Relaxed surfaces of Mo7Li5N12 (C2/m)

Miller indices refer to the conventional cell with roughly a = 5.0 Å, b = 8.6 Å, c = 10.7 Å, beta = 99.0°. A slab's termination, or an adsorbate's site, needn't be the most stable one. Unless it was free, the lattice is the bulk crystal's, which may come from another functional.

A (001) slab with Li3 beyond the crystal's formula (Li8Mo7N12, net moment 2 μB), relaxed in r2SCAN:
27
Lattice="4.9887 0 0 -2.4943 4.3203 0 0 0 25.1319" pbc="T T F"
Li 1.667 0 7.669
Li -0.834 1.444 7.669
Li 1.661 2.876 7.669
N 3.318 0 8.604
N 0.835 1.447 8.604
N -1.659 2.874 8.604
Mo 0 0 9.845
Mo 2.494 1.44 9.902
Mo 0 2.88 9.902
N 3.365 0 11.171
N 0.812 1.406 11.171
N -1.683 2.914 11.171
Mo 0 0 12.566
Li 2.494 1.44 12.566
Li 0 2.88 12.566
N 1.624 0 13.961
N -0.812 1.406 13.961
N 1.683 2.914 13.961
Mo 2.494 1.44 15.23
Mo 0 2.88 15.23
Mo 0 0 15.287
N 1.671 0 16.528
N -0.835 1.447 16.528
N 1.659 2.874 16.528
Li 3.321 0 17.463
Li 0.834 1.444 17.463
Li -1.661 2.876 17.463

A (001) slab with Li4 beyond the crystal's formula (Li14Mo14N24, net moment 2.5 μB), relaxed in r2SCAN:
52
Lattice="4.9887 0 0 0 8.6406 0 0 0 25.1319" pbc="T T F"
Li 4.159 1.445 7.695
Li 1.655 2.933 7.686
Li 4.17 4.379 7.687
Li 4.168 7.139 7.687
Li 1.67 8.572 7.684
N 0.845 1.443 8.614
N 3.333 2.884 8.614
N 3.327 8.631 8.613
N 0.812 4.318 8.66
N 3.334 5.767 8.659
N 0.829 7.188 8.657
Mo 2.496 1.44 9.916
Mo 0 2.88 9.931
Mo 2.487 4.333 9.854
Mo 0.009 5.759 9.931
Mo 2.49 7.188 9.914
Mo 0.003 8.636 9.867
N 0.815 1.399 11.198
N 3.299 2.923 11.195
N 0.879 4.318 11.211
N 3.301 5.72 11.209
N 0.81 7.242 11.21
N 3.369 8.636 11.194
Mo 0 0 12.566
Li 2.494 1.438 12.566
Li 0.001 2.879 12.565
Mo 2.494 4.32 12.566
Li 4.988 5.761 12.567
Li 2.495 7.203 12.566
N 1.619 0.004 13.938
N 4.178 1.399 13.922
N 1.688 2.921 13.923
N 4.11 4.322 13.92
N 1.69 5.718 13.937
N 4.173 7.242 13.934
Mo 2.498 1.452 15.218
Mo 4.979 2.882 15.201
Mo 0 5.76 15.201
Mo 2.492 7.201 15.216
Mo 4.986 0.005 15.265
Mo 2.501 4.308 15.278
N 1.662 0.01 16.519
N 4.159 1.453 16.475
N 1.655 2.873 16.473
N 4.177 4.323 16.472
N 1.655 5.756 16.518
N 4.144 7.197 16.518
Li 3.319 0.069 17.448
Li 0.821 1.501 17.445
Li 0.818 4.262 17.445
Li 3.333 5.708 17.446
Li 0.83 7.195 17.437
